Relaxed surfaces of La6TlTe8 (Fm-3m)

Miller indices refer to the conventional cell with roughly a = 13.0 Å. A slab's termination, or an adsorbate's site, needn't be the most stable one. Unless it was free, the lattice is the bulk crystal's, which may come from another functional.

A (100) slab (12 La, 16 Te and 2 Tl atoms), relaxed in r2SCAN+rVV10 with the first 15 atoms held:
30
Lattice="9.1292 0 0 0 9.1292 0 0 0 25.4471" pbc="T T F"
Tl 0 0 11.172
La 4.565 0 11.172
Te 2.37 2.37 11.172
Te 6.759 2.37 11.172
La 0 4.565 11.172
Te 2.37 6.759 11.172
Te 6.759 6.759 11.172
Te 4.565 4.565 14.275
Te 4.565 0 14.399
La 2.282 2.282 14.399
La 6.847 2.282 14.399
Te 0 4.565 14.399
La 2.282 6.847 14.399
La 6.847 6.847 14.399
Te 0 0 14.524
Te 4.565 4.565 7.529
Te 0 0 7.563
Te 4.565 0 7.812
Te 0 4.565 7.812
La 2.298 2.298 8.121
La 6.831 2.298 8.121
La 2.298 6.831 8.121
La 6.831 6.831 8.121
La 4.565 0 17.541
La 0 4.565 17.541
Te 2.201 2.201 17.575
Te 6.928 2.201 17.575
Te 2.201 6.928 17.575
Te 6.928 6.928 17.575
Tl 4.565 4.565 17.699
